Relaxed structures from a DFT study of a vacancy of Ti in SrTiO3 (I4/mcm)

They can include metastable forms, forms that only their symmetry keeps from distorting, and reference structures, such as a clean host or a free molecule. Many lattices were held, and may come from another functional. Learned potentials proposed many of the starting structures, and made any amorphous part.

A supercell with the defect (78 O, 26 Sr and 25 Ti atoms, charge -4), relaxed in r2SCAN:
129
Lattice="11.0356 -5.5178 0 8.2767 8.2767 3.913 -2.7588 2.759 11.7386" pbc="T T T"
Sr 11.047 -2.919 1.848
Sr 2.6 -0.018 1.846
O 10.991 0.059 1.95
O 8.308 -2.755 1.958
Sr 8.273 -0.015 1.959
O 5.443 0.052 1.966
O 2.816 2.764 1.97
Sr 5.521 2.759 1.96
Ti 8.275 -2.765 3.92
O 9.79 -1.505 3.891
O 7.004 -1.251 3.851
O 12.534 -1.258 3.867
Ti 5.489 -0.004 3.895
Ti 11.028 -0.017 3.892
O 6.775 1.486 3.899
O 12.286 1.499 3.88
Ti 2.768 2.765 3.9
Ti 8.273 2.761 3.907
Ti 13.789 2.764 3.904
O 9.806 3.958 3.944
O 15.287 4.015 3.933
O 7.016 4.21 3.868
O 12.581 4.223 3.863
Ti 11 5.527 3.906
Ti 5.522 5.553 3.908
O 6.688 6.893 3.927
O 9.524 -4.257 4.005
O 4.278 -1.517 3.954
O 3.992 1.239 3.971
O 9.523 1.228 3.977
O 15.013 1.209 3.968
O 1.259 1.503 3.952
O 4.243 3.955 3.953
O 9.646 6.672 3.978
O 8.225 -2.685 5.814
Sr 16.691 2.771 5.779
Sr 8.245 5.656 5.778
Sr 11.032 -2.753 5.854
Sr 2.744 -0.005 5.862
O 5.559 0.013 5.869
Sr 8.247 -0.008 5.866
O 11.103 -0.02 5.856
Sr 13.795 -0.011 5.867
Sr 11.044 2.748 5.861
O 2.697 2.804 5.894
Sr 5.521 2.759 5.86
O 8.221 2.771 5.88
O 13.756 2.771 5.867
O 5.545 5.444 5.902
O 11.144 5.462 5.894
Sr 13.798 5.511 5.859
O 8.24 8.289 6.017
O 6.757 -1.472 7.842
O 9.547 -1.224 7.766
Ti 5.509 -0.011 7.831
Ti 11.027 -0.014 7.822
O 12.557 1.261 7.813
O 4.26 1.534 7.768
O 9.792 1.521 7.763
O 15.316 1.506 7.773
Ti 8.274 2.746 7.819
Ti 13.808 2.75 7.809
Ti 2.744 2.75 7.83
O 4.008 4.272 7.849
O 9.547 4.261 7.8
O 15.053 4.265 7.796
Ti 5.523 5.516 7.818
Ti 11.031 5.509 7.811
O 9.804 6.997 7.813
Ti 8.279 8.283 7.794
Ti 8.277 -2.779 7.853
O 1.517 1.262 7.866
O 7.029 1.268 7.867
O 1.248 4.023 7.892
O 6.777 4.013 7.901
O 12.313 4.004 7.891
O 7.012 6.755 7.89
O 8.322 -2.767 9.632
Sr 2.753 -0.008 9.789
O 5.421 0.068 9.763
O 11.014 0.083 9.755
Sr 11.031 2.75 9.775
O 13.862 2.725 9.768
O 2.814 2.758 9.795
Sr 5.504 2.754 9.779
O 8.35 2.771 9.785
Sr 2.756 5.518 9.774
Sr 8.298 5.513 9.771
O 11.012 5.522 9.793
Sr 13.807 5.51 9.779
O 5.466 5.551 9.807
O 8.346 8.218 9.841
Sr 5.522 8.26 9.786
Sr 8.303 -0.15 9.864
Sr -0.14 2.732 9.87
O 9.871 -1.375 11.729
O 6.92 -1.145 11.677
Ti 5.545 -0.026 11.741
Ti 11.034 -0.036 11.729
O 1.28 1.512 11.729
O 6.76 1.571 11.713
O 12.312 1.573 11.705
Ti 2.754 2.743 11.736
Ti 8.271 2.744 11.729
Ti 13.787 2.748 11.738
O 15.309 4.018 11.699
O 1.55 4.319 11.69
O 7.046 4.305 11.688
O 12.58 4.297 11.696
Ti 5.519 5.519 11.745
Ti 11.057 5.504 11.745
O 12.284 7.055 11.705
Ti 8.271 8.266 11.728
O 7.047 9.788 11.651
O 3.99 1.31 11.805
O 9.543 1.313 11.793
O 4.283 4.033 11.781
O 9.801 4.04 11.765
O 4.027 6.785 11.793
O 9.56 6.776 11.805
O 6.773 7.04 11.769
Sr 11.032 2.754 13.687
O 13.744 2.76 13.685
O 5.576 5.477 13.711
Sr 8.274 5.521 13.687
O 11.124 5.487 13.695
O 8.265 8.283 13.701
Sr 13.951 5.526 13.8
Sr 5.503 8.427 13.799
